Relaxed structures: Fm-3m Cs2ZrCl6(100) on Pbcn BiVO4(010)

1 cell of Cs2ZrCl6(100) on 2 of BiVO4(010), with [011] along [10-1]; the film is strained by +1.9% and −2.8% in the plane and +0.8% along its normal. The learned potential PET-MAD placed the film on the substrate, for up to three pairs of terminations. DFT then relaxed up to 6 Å on each side of the interface, with the rest of the substrate held and the rest of the film rigid, and the same atoms of each slab alone.

The interface (16 Bi, 24 Cl, 8 Cs, 64 O, 16 V and 4 Zr atoms), relaxed in r2SCAN+rVV10:
132
Lattice="5.0138 5.2567 0 -5.0138 5.2567 0 0 0 60.48" pbc="T T F"
O 1.741 2.43 7.368
O -1.748 5.453 7.362
O 3.266 5.453 7.362
O 1.741 7.686 7.368
Bi 0.001 3.939 8.337
V -2.508 6.568 8.317
V 2.506 6.568 8.317
Bi 0.001 9.196 8.337
O -1.226 2.207 9.23
O -3.784 5.672 9.235
O 1.23 5.672 9.235
O -1.226 7.463 9.23
O 1.199 3.08 10.081
O -1.198 4.799 10.079
O 3.816 4.799 10.079
O 1.199 8.337 10.081
V -2.508 3.944 10.919
V 2.506 3.944 10.919
Bi 0 1.316 11.028
Bi 0 6.572 11.028
O -1.792 2.84 11.952
O -3.222 5.048 11.953
O 1.792 5.048 11.953
O -1.792 8.096 11.952
O 0.737 2.415 13.308
O -0.737 5.47 13.308
O 4.276 5.47 13.308
O 0.737 7.671 13.308
Bi -2.507 3.942 14.203
Bi 2.507 3.942 14.203
V 0 1.314 14.355
V 0 6.571 14.355
O -1.279 2.19 15.211
O -3.735 5.695 15.211
O 1.279 5.695 15.211
O -1.279 7.447 15.211
O 1.279 3.066 16.02
O -1.279 4.819 16.02
O 3.735 4.819 16.02
O 1.279 8.323 16.02
V 0 3.942 16.876
V 0 9.199 16.876
Bi -2.507 6.571 17.029
Bi 2.507 6.571 17.029
O -0.737 2.842 17.924
O -4.276 5.043 17.924
O 0.737 5.043 17.924
O -0.737 8.099 17.924
O 1.77 2.415 19.27
O -1.77 5.47 19.27
O 3.244 5.47 19.27
O 1.769 7.671 19.27
Bi 0 3.942 20.165
Bi 0 9.199 20.165
V -2.507 6.571 20.318
V 2.507 6.571 20.318
O -1.228 2.19 21.174
O -3.786 5.695 21.174
O 1.228 5.695 21.174
O -1.228 7.447 21.174
O 1.228 3.066 21.983
O -1.228 4.819 21.983
O 3.786 4.819 21.983
O 1.228 8.323 21.983
V -2.507 3.942 22.839
V 2.507 3.942 22.839
Bi 0 1.314 22.991
Bi 0 6.571 22.991
O -1.77 2.842 23.886
O -3.244 5.043 23.886
O 1.769 5.043 23.886
O -1.77 8.099 23.886
O 4.301 5.464 25.248
O 0.717 7.682 25.246
O 0.714 2.414 25.253
O -0.712 5.474 25.256
Bi 2.507 3.925 26.164
Bi -2.507 3.962 26.163
V 0.002 1.306 26.288
V -0.001 6.586 26.288
O -1.307 2.178 27.133
O -3.698 5.714 27.12
O 1.305 5.711 27.136
O -1.314 7.431 27.12
O 3.726 4.842 27.948
O 1.284 8.306 27.945
O 1.284 3.046 27.972
O -1.29 4.84 27.984
Bi 2.505 6.572 28.829
V 0.002 3.943 28.858
Bi -2.51 6.567 28.93
V 0.001 9.204 28.854
O -0.745 2.835 29.84
O 0.762 5.046 29.838
O -4.256 5.074 29.8
O -0.749 8.083 29.805
Cl -2.452 6.531 32.249
Cs 0.059 3.907 32.599
Cl 0.108 1.315 34.828
Cl 2.617 3.751 34.819
Cl -2.489 4.07 34.826
Zr -2.444 6.539 34.795
Cl 0.017 6.508 34.817
Cl -2.441 6.542 37.265
Cs 0.065 3.915 37.421
Cs 0.064 9.169 37.391
Cl 2.573 6.542 37.534
Cl 0.021 1.269 40.009
Cl -2.43 3.768 40.008
Cl 2.554 4.061 40.009
Zr 2.573 6.542 40.008
Cl 0.111 6.559 40.009
Cl 2.571 6.543 42.486
Cs 0.065 3.915 42.607
Cs 0.065 9.172 42.606
Cl -2.442 6.543 42.729
Cl 0.111 1.303 45.206
Cl 2.584 3.768 45.206
Cl -2.46 4.06 45.206
Zr -2.441 6.542 45.206
Cl 0.021 6.526 45.207
Cl -2.44 6.539 47.684
Cs 0.064 9.17 47.808
Cs 0.062 3.916 47.85
Cl 2.57 6.542 48.004
Cl 0.022 1.242 50.461
Cl -2.414 3.756 50.455
Cl 2.542 4.069 50.455
Zr 2.571 6.541 50.482
Cl 0.11 6.577 50.465
Cs 0.065 9.169 52.746
Cl 2.578 6.541 52.977

The strained slab of Fm-3m Cs2ZrCl6(100) alone (24 Cl, 8 Cs and 4 Zr atoms), relaxed in r2SCAN+rVV10:
36
Lattice="5.0138 5.2567 0 -5.0138 5.2567 0 0 0 34.56" pbc="T T F"
Cl -2.45 6.53 6.909
Cs 0.054 3.91 7.146
Cl 0.105 1.337 9.431
Cl 2.615 3.759 9.42
Cl -2.489 4.07 9.437
Zr -2.445 6.543 9.403
Cl 0.017 6.488 9.423
Cl -2.442 6.551 11.882
Cs 0.064 9.175 12.032
Cs 0.069 3.927 12.072
Cl 2.573 6.546 12.207
Cl 0.023 1.275 14.683
Cl -2.428 3.774 14.682
Cl 2.555 4.066 14.682
Zr 2.575 6.548 14.682
Cl 0.113 6.565 14.682
Cl 2.573 6.549 17.16
Cs 0.067 3.921 17.281
Cs 0.067 9.178 17.28
Cl -2.44 6.549 17.402
Cl 0.113 1.309 19.88
Cl 2.586 3.774 19.88
Cl -2.458 4.066 19.88
Zr -2.439 6.548 19.88
Cl 0.023 6.532 19.881
Cl -2.438 6.545 22.357
Cs 0.063 3.922 22.524
Cs 0.066 9.176 22.482
Cl 2.572 6.548 22.677
Cl 0.023 1.248 25.134
Cl -2.412 3.762 25.128
Cl 2.543 4.075 25.129
Cl 0.111 6.583 25.139
Zr 2.573 6.547 25.156
Cs 0.067 9.175 27.419
Cl 2.58 6.547 27.651
